Relaxed structures from a DFT study of C on O's site next to Mg on Hf's site in HfO2 (P21/c)

They can include metastable forms and reference structures, such as a clean host or a free molecule. Learned potentials proposed many of the starting structures, and made any amorphous part.

A periodic cell (CHf47MgO95, charge +2), relaxed in r2SCAN:
144
Lattice="-4.2421 10.3633 -5.2226 4.2421 10.3633 5.2226 11.0983 -5.1817 -5.2226" pbc="T T T"
Hf 7.639 7.551 -9.028
O 6.341 6.432 -7.907
O 6.582 9.135 -7.764
O 6.633 3.909 -7.707
O 8.468 1.775 -6.986
O 3.388 6.873 -7.042
C 8.645 8.829 -6.976
Hf 5.063 2.792 -6.749
O 8.492 7.555 -6.744
Hf -0.022 7.999 -6.73
Hf 5.054 7.992 -6.739
Hf 7.185 10.644 -6.352
Hf 7.309 0.224 -6.294
Hf 2.183 5.385 -6.317
Hf 2.192 10.586 -6.316
Hf 7.251 5.314 -6.227
O 9.032 -0.847 -6.053
O 9.075 4.459 -6.134
O 3.906 4.281 -6.013
O -1.202 9.515 -6
O 3.917 9.497 -6.042
O 10.841 -3.85 -5.329
O 10.862 1.304 -5.339
O 5.738 1.368 -5.325
O 0.619 6.514 -5.331
O 5.723 6.529 -5.333
O 10.946 6.455 -5.287
O 0.63 11.702 -5.338
O 5.711 11.722 -5.339
O 10.822 11.692 -5.332
O 6.249 3.885 -5.122
O 1.12 9.032 -5.107
O 6.233 9.048 -5.134
O 8.093 11.16 -4.532
O 8.023 0.849 -4.391
O 8.042 6.033 -4.417
O 2.94 6.062 -4.441
O 2.941 11.219 -4.419
O -2.138 11.35 -4.332
Hf 9.733 -0.201 -4.158
Hf 9.805 5.001 -4.156
Hf 4.631 4.984 -4.119
Hf 4.641 10.135 -4.124
Hf -0.419 10.155 -4.112
Hf 9.838 10.194 -4.052
Hf 9.756 15.293 -4.134
Hf 6.872 2.386 -3.683
Hf 12.002 2.37 -3.711
Hf 1.752 7.544 -3.7
Hf 11.975 7.539 -3.719
Hf 6.891 7.578 -3.715
Hf 1.781 12.748 -3.717
Hf 6.872 12.711 -3.723
Hf 12.016 12.753 -3.694
O 8.609 3.457 -3.472
O 8.624 8.652 -3.492
O 8.604 -1.763 -3.447
O 3.438 3.522 -3.352
O -1.621 8.645 -3.429
O 3.476 8.633 -3.41
O 3.511 13.811 -3.438
O 8.598 13.78 -3.443
O -1.873 14.154 -2.947
O 5.299 1.258 -2.719
O 10.392 1.283 -2.733
O 0.176 6.446 -2.716
O 5.315 6.438 -2.723
O 10.406 6.446 -2.721
O 0.254 11.582 -2.741
O 5.307 11.606 -2.731
O 10.432 11.61 -2.704
O 5.297 16.792 -2.717
O 0.706 14.31 -2.586
O 5.805 -1.263 -2.495
O 0.667 3.931 -2.503
O 5.789 3.926 -2.514
O 10.922 3.936 -2.51
O 0.7 9.079 -2.496
O 5.798 9.096 -2.509
O 10.921 9.113 -2.49
O 5.824 14.264 -2.512
O 7.64 12.028 -1.869
O 12.754 1.642 -1.828
O 2.512 1.691 -1.813
O 7.611 1.745 -1.803
O 2.548 6.821 -1.834
O 7.619 6.934 -1.819
O 12.722 6.898 -1.819
O 2.5 12.101 -1.791
O 2.499 17.277 -1.783
Hf -0.916 2.811 -1.567
Hf 9.323 2.848 -1.55
Hf 4.219 2.801 -1.51
Hf -0.881 7.991 -1.527
Hf 4.235 7.973 -1.532
Hf 9.342 7.99 -1.529
Mg -0.373 12.981 -1.475
Hf 4.226 13.165 -1.524
Hf 1.335 0.211 -1.089
Hf 1.334 5.389 -1.077
Hf 6.458 5.405 -1.107
Hf 11.553 5.395 -1.087
Hf 1.364 10.548 -1.083
Hf 6.438 10.567 -1.09
Hf 1.308 15.747 -1.104
O 13.272 4.295 -0.792
O 8.176 4.351 -0.837
O 3.061 9.456 -0.794
O 8.17 9.497 -0.815
O 3.03 14.675 -0.817
O 2.949 4.144 -0.598
O 4.853 6.486 -0.098
O 9.994 6.526 -0.113
O 4.876 11.687 -0.116
O 0.223 3.829 0.102
O 10.477 3.847 0.102
O 5.374 3.86 0.074
O 0.232 8.99 0.097
O 5.381 9.008 0.111
O 10.475 9.04 0.112
O 0.108 14.248 0.074
O 5.349 14.209 0.106
O 0.257 19.402 0.13
O 12.31 6.039 0.817
O 2.104 6.082 0.78
O 7.186 6.058 0.801
O 2.114 11.228 0.82
O 7.204 11.268 0.782
O 2.035 16.394 0.821
Hf 3.863 5.032 1.086
Hf 8.91 4.965 1.088
Hf 3.803 10.14 1.095
Hf 8.905 10.156 1.087
Hf 3.778 15.333 1.081
Hf 6.036 7.568 1.538
Hf 11.106 7.551 1.517
Hf 5.999 12.737 1.526
O 2.608 8.642 1.823
O 7.726 8.665 1.823
O 2.593 13.821 1.781
O 4.441 6.469 2.511
O 4.437 11.624 2.507
O 4.93 9.12 2.741
Hf 3.351 7.985 3.7

A periodic cell (CHf47MgO95, charge +1, net moment 1 μB), relaxed in r2SCAN:
144
Lattice="-4.2421 10.3633 -5.2226 4.2421 10.3633 5.2226 11.0983 -5.1817 -5.2226" pbc="T T T"
Hf 7.665 7.59 -8.96
O 6.266 6.436 -7.938
O 6.508 9.145 -7.78
O 6.65 3.931 -7.71
O 8.464 1.774 -6.989
O 3.372 6.872 -7.046
Hf 5.082 2.811 -6.756
O 8.375 7.442 -6.835
Hf 5.047 7.993 -6.754
C 8.762 8.801 -6.841
Hf -0.03 8.001 -6.727
Hf 7.226 10.59 -6.381
Hf 7.302 0.225 -6.299
Hf 2.181 5.385 -6.318
Hf 7.287 5.395 -6.26
Hf 2.188 10.589 -6.316
O 9.023 -0.849 -6.056
O 9.077 4.456 -6.124
O 3.905 4.279 -6.018
O -1.207 9.515 -5.995
O 3.901 9.49 -6.038
O 5.729 11.697 -5.352
O 10.845 -3.85 -5.331
O 10.854 1.312 -5.341
O 5.733 1.374 -5.333
O 0.623 6.517 -5.33
O 5.718 6.531 -5.336
O 10.945 6.461 -5.274
O 0.625 11.702 -5.333
O 10.831 11.679 -5.34
O 6.263 3.905 -5.131
O 1.115 9.036 -5.102
O 6.225 9.038 -5.134
O 8.104 11.146 -4.537
O 8.014 0.858 -4.399
O 8.042 6.037 -4.407
O 2.945 6.063 -4.444
O 2.943 11.228 -4.423
O -2.15 11.34 -4.328
Hf 9.721 -0.207 -4.155
Hf 9.802 5.002 -4.151
Hf 4.645 4.983 -4.13
Hf 4.646 10.138 -4.135
Hf -0.431 10.163 -4.105
Hf 9.85 10.163 -4.081
Hf 9.766 15.31 -4.138
Hf 6.872 2.398 -3.694
Hf 11.999 2.371 -3.711
Hf 1.756 7.547 -3.701
Hf 11.992 7.54 -3.707
Hf 6.884 7.578 -3.715
Hf 1.772 12.745 -3.703
Hf 6.896 12.692 -3.738
Hf 12.012 12.749 -3.697
O 8.551 -1.75 -3.457
O 8.613 3.455 -3.467
O 8.625 8.642 -3.486
O 3.446 3.519 -3.357
O -1.623 8.646 -3.424
O 3.476 8.638 -3.409
O 3.505 13.811 -3.431
O 8.611 13.779 -3.45
O -1.912 14.161 -2.985
O 5.299 1.262 -2.722
O 10.405 1.282 -2.74
O 0.179 6.447 -2.715
O 5.313 6.437 -2.724
O 10.41 6.443 -2.713
O 0.248 11.59 -2.726
O 5.317 11.607 -2.74
O 10.432 11.601 -2.722
O 5.281 16.786 -2.715
O 0.713 14.306 -2.562
O 5.79 -1.262 -2.492
O 0.679 3.93 -2.495
O 5.79 3.927 -2.508
O 10.922 3.934 -2.507
O 0.697 9.084 -2.491
O 5.798 9.097 -2.508
O 10.914 9.107 -2.482
O 5.827 14.262 -2.515
O 7.65 12.032 -1.871
O 12.767 1.631 -1.837
O 2.517 1.692 -1.813
O 7.613 1.739 -1.81
O 2.547 6.824 -1.838
O 7.612 6.929 -1.812
O 12.729 6.898 -1.803
O 2.514 12.091 -1.791
O 2.497 17.276 -1.786
Hf -0.903 2.809 -1.544
Hf 4.218 2.806 -1.507
Hf 9.332 2.829 -1.546
Hf -0.886 7.997 -1.523
Hf 4.233 7.97 -1.526
Hf 9.337 7.987 -1.528
Hf 4.235 13.165 -1.527
Mg -0.417 13.011 -1.444
Hf 1.329 0.222 -1.077
Hf 1.329 5.394 -1.072
Hf 6.45 5.403 -1.094
Hf 11.554 5.393 -1.086
Hf 1.358 10.558 -1.078
Hf 6.443 10.572 -1.096
Hf 1.318 15.738 -1.1
O 8.171 4.334 -0.83
O 13.271 4.293 -0.8
O 3.057 9.453 -0.79
O 8.164 9.495 -0.815
O 3.05 14.679 -0.815
O 2.947 4.152 -0.607
O 4.851 6.484 -0.095
O 9.983 6.519 -0.114
O 4.88 11.688 -0.119
O 0.217 3.839 0.111
O 10.477 3.833 0.102
O 5.36 3.857 0.092
O 0.234 8.997 0.102
O 5.381 9.009 0.111
O 10.461 9.039 0.112
O 0.216 14.247 0.129
O 5.358 14.208 0.111
O 0.255 19.393 0.125
O 12.293 6.028 0.818
O 2.106 6.104 0.766
O 7.188 6.053 0.804
O 2.122 11.231 0.821
O 7.204 11.269 0.781
O 2.055 16.408 0.822
Hf 3.822 4.995 1.124
Hf 8.911 4.953 1.088
Hf 3.807 10.137 1.097
Hf 8.901 10.156 1.089
Hf 3.784 15.331 1.088
Hf 11.09 7.544 1.515
Hf 6.025 7.557 1.534
Hf 6.004 12.738 1.529
O 2.609 8.647 1.826
O 7.719 8.664 1.821
O 2.613 13.817 1.792
O 4.439 6.461 2.508
O 4.443 11.625 2.506
O 4.93 9.119 2.742
Hf 3.353 7.983 3.699

A periodic cell (CHf47MgO95, net moment 2 μB), relaxed in r2SCAN:
144
Lattice="-4.2421 10.3633 -5.2226 4.2421 10.3633 5.2226 11.0983 -5.1817 -5.2226" pbc="T T T"
Mg 7.625 7.826 -8.985
O 6.182 6.445 -7.875
C 8.852 6.21 -7.789
O 6.662 3.892 -7.732
O 6.619 9.15 -7.72
O 8.487 1.693 -7.047
O 3.366 6.905 -7.023
Hf 5.074 2.8 -6.761
Hf 5.109 7.979 -6.764
Hf -0.047 8.025 -6.717
Hf 7.292 0.217 -6.311
Hf 7.25 5.349 -6.326
Hf 2.193 5.41 -6.315
Hf 2.213 10.588 -6.317
Hf 7.294 10.568 -6.33
O 8.975 -0.892 -6.025
O 8.961 4.205 -5.958
O 3.91 4.304 -6.022
O 8.963 9.357 -6
O 3.913 9.494 -6.029
O -1.238 9.564 -5.926
O 10.901 -3.874 -5.36
O 10.861 6.523 -5.381
O 5.72 1.342 -5.334
O 10.841 1.362 -5.334
O 0.623 6.526 -5.331
O 5.723 6.504 -5.308
O 0.62 11.685 -5.328
O 5.746 11.695 -5.349
O 10.845 11.696 -5.341
O 6.229 3.861 -5.117
O 1.121 9.027 -5.092
O 6.225 9.023 -5.109
O 8.155 6.228 -4.637
O 8.05 0.907 -4.43
O 2.93 6.032 -4.405
O 2.958 11.242 -4.427
O 8.07 11.239 -4.446
Hf 9.774 4.98 -4.166
Hf 9.759 -0.213 -4.138
Hf 4.643 4.957 -4.123
Hf -0.366 10.107 -4.07
Hf 4.665 10.139 -4.14
Hf 9.761 10.124 -4.14
Hf 9.813 15.385 -4.114
O -2.191 11.291 -3.891
Hf 6.873 2.385 -3.694
Hf 11.976 2.382 -3.711
Hf 1.773 7.531 -3.686
Hf 6.875 7.555 -3.715
Hf 11.99 7.562 -3.705
Hf 6.894 12.737 -3.717
Hf 11.988 12.725 -3.701
Hf 1.812 12.751 -3.714
O 8.567 -1.707 -3.415
O 3.474 3.439 -3.401
O 8.543 3.558 -3.373
O -1.61 8.615 -3.419
O 3.481 8.639 -3.422
O 8.558 8.686 -3.37
O 3.504 13.847 -3.405
O 8.601 13.841 -3.426
O -1.651 13.865 -3.362
O 5.303 1.266 -2.721
O 10.405 1.291 -2.739
O 0.192 6.422 -2.718
O 5.308 6.437 -2.725
O 10.419 6.447 -2.744
O 0.322 11.622 -2.746
O 5.315 11.624 -2.735
O 10.408 11.604 -2.732
O 5.28 16.826 -2.714
O 5.776 -1.248 -2.482
O 0.684 3.91 -2.511
O 5.778 3.926 -2.491
O 10.911 3.935 -2.503
O 0.691 9.097 -2.482
O 5.796 9.1 -2.495
O 10.896 9.095 -2.501
O 0.704 14.279 -2.481
O 5.82 14.304 -2.504
O 7.656 6.828 -1.872
O 7.626 1.724 -1.817
O 12.74 1.688 -1.821
O 2.507 6.9 -1.804
O 12.736 6.898 -1.812
O 2.554 12.094 -1.796
O 7.623 12.063 -1.82
O 2.489 17.299 -1.782
O 2.469 1.714 -1.726
Hf -0.847 13.197 -1.592
Hf -0.886 2.815 -1.502
Hf 4.206 2.795 -1.502
Hf 9.342 2.829 -1.524
Hf -0.91 7.98 -1.514
Hf 4.225 7.978 -1.524
Hf 9.332 7.985 -1.525
Hf 4.251 13.179 -1.522
Hf 1.245 0.185 -1.136
Hf 1.302 5.385 -1.081
Hf 6.434 5.391 -1.084
Hf 11.571 5.403 -1.091
Hf 1.354 10.6 -1.092
Hf 6.435 10.573 -1.087
Hf 1.338 15.769 -1.081
O 3.037 4.312 -0.803
O 8.141 4.292 -0.768
O 13.285 4.313 -0.8
O 3.053 9.491 -0.811
O 8.128 9.453 -0.772
O 3.062 14.689 -0.814
O 4.88 6.517 -0.119
O 9.993 6.513 -0.116
O 4.876 11.695 -0.117
O 5.351 3.844 0.122
O 10.479 3.85 0.107
O 0.182 3.916 0.054
O 5.356 9.025 0.122
O 10.454 9.033 0.123
O 0.24 9.057 0.113
O 0.245 14.222 0.103
O 5.367 14.205 0.116
O 0.27 19.404 0.123
O 2.061 6.069 0.793
O 7.203 6.085 0.8
O 12.311 6.068 0.809
O 2.07 11.239 0.801
O 7.178 11.238 0.815
O 2.067 16.405 0.806
Hf 3.748 4.945 1.096
Hf 8.918 4.977 1.09
Hf 3.777 10.142 1.075
Hf 8.893 10.151 1.099
Hf 3.79 15.322 1.09
Hf 6 7.546 1.521
Hf 11.112 7.56 1.529
Hf 5.997 12.737 1.532
O 2.606 8.642 1.807
O 2.609 13.827 1.808
O 7.686 8.687 1.861
O 4.438 6.432 2.495
O 4.428 11.61 2.479
O 4.905 9.114 2.727
Hf 3.327 7.978 3.706
